Relaxed crystal structures

MnThTe3 (Cmcm), relaxed in r2SCAN+rVV10:
{"group": "Cmcm", "cell": {"a": 4.287, "b": 13.736, "c": 10.022}, "sites": [["Th", "4c", 0, 0.2491, 0.25], ["Mn", "4a", 0, 0, 0], ["Te", "4c", 0, 0.9188, 0.25], ["Te", "8f", 0, 0.6438, 0.056]]}

ThNTe (P4/nmm), relaxed in r2SCAN+rVV10:
{"group": "P4/nmm", "origin": 2, "cell": {"a": 4.17, "c": 7.71}, "sites": [["Th", "2c", 0.25, 0.25, 0.1462], ["N", "2a", 0.75, 0.25, 0], ["Te", "2c", 0.25, 0.25, 0.6129]]}

ThNTe (I4/mmm), relaxed in r2SCAN+rVV10:
{"group": "I4/mmm", "cell": {"a": 4.173, "c": 17.091}, "sites": [["Th", "4e", 0, 0, 0.1838], ["N", "4d", 0, 0.5, 0.25], ["Te", "4e", 0, 0, 0.4196]]}

Th2N2Te3 (Immm), relaxed in r2SCAN+rVV10:
{"group": "Immm", "cell": {"a": 4.083, "b": 4.227, "c": 20.848}, "sites": [["Th", "4i", 0, 0, 0.304], ["N", "4j", 0.5, 0, 0.2479], ["Te", "2b", 0, 0.5, 0.5], ["Te", "4i", 0, 0, 0.1052]]}

ThNTe (P4/nmm), relaxed in r2SCAN+rVV10:
{"group": "P4/nmm", "origin": 2, "cell": {"a": 4.381, "c": 7.353}, "sites": [["Th", "2c", 0.25, 0.25, 0.1411], ["N", "2a", 0.75, 0.25, 0], ["Te", "2b", 0.75, 0.25, 0.5]]}

Th2ONTe2 (Immm), relaxed in r2SCAN+rVV10:
{"group": "Immm", "cell": {"a": 4.139, "b": 4.178, "c": 32.402}, "sites": [["Th", "4i", 0, 0, 0.4021], ["Th", "4i", 0, 0, 0.1718], ["N", "4j", 0.5, 0, 0.1297], ["O", "4j", 0.5, 0, 0.3699], ["Te", "4i", 0, 0, 0.0425], ["Te", "4i", 0, 0, 0.2834]]}

Th3ON2Te3 (I4/mmm), relaxed in r2SCAN+rVV10:
{"group": "I4/mmm", "cell": {"a": 4.141, "c": 48.322}, "sites": [["Th", "4e", 0, 0, 0.4339], ["Th", "4e", 0, 0, 0.1134], ["Th", "4e", 0, 0, 0.2763], ["N", "8g", 0, 0.5, 0.0887], ["O", "4d", 0, 0.5, 0.25], ["Te", "4e", 0, 0, 0.0282], ["Te", "4e", 0, 0, 0.35], ["Te", "4e", 0, 0, 0.1932]]}

Th3ON2Te3 (P-4m2), relaxed in r2SCAN+rVV10:
{"group": "P-4m2", "cell": {"a": 4.163, "c": 24.74}, "sites": [["N", "1a", 0, 0, 0], ["N", "1b", 0.5, 0.5, 0], ["Th", "2g", 0, 0.5, 0.0459], ["Te", "2g", 0, 0.5, 0.8826], ["Te", "2g", 0, 0.5, 0.7714], ["Th", "2g", 0, 0.5, 0.3011], ["N", "2e", 0, 0, 0.343], ["O", "2f", 0.5, 0.5, 0.3432], ["Th", "2g", 0, 0.5, 0.6022], ["Te", "2g", 0, 0.5, 0.4564]]}

Th2ONTe2 (Immm), relaxed in r2SCAN:
{"group": "Immm", "cell": {"a": 4.147, "b": 4.187, "c": 32.834}, "sites": [["Th", "4i", 0, 0, 0.4024], ["Th", "4i", 0, 0, 0.1705], ["N", "4j", 0.5, 0, 0.129], ["O", "4j", 0.5, 0, 0.3708], ["Te", "4i", 0, 0, 0.042], ["Te", "4i", 0, 0, 0.2847]]}

Th2ONTe2 (Immm), relaxed in optB86b-vdW:
{"group": "Immm", "cell": {"a": 4.131, "b": 4.174, "c": 32.266}, "sites": [["Th", "4i", 0, 0, 0.402], ["Th", "4i", 0, 0, 0.1724], ["N", "4j", 0.5, 0, 0.1304], ["O", "4j", 0.5, 0, 0.3691], ["Te", "4i", 0, 0, 0.0434], ["Te", "4i", 0, 0, 0.2822]]}
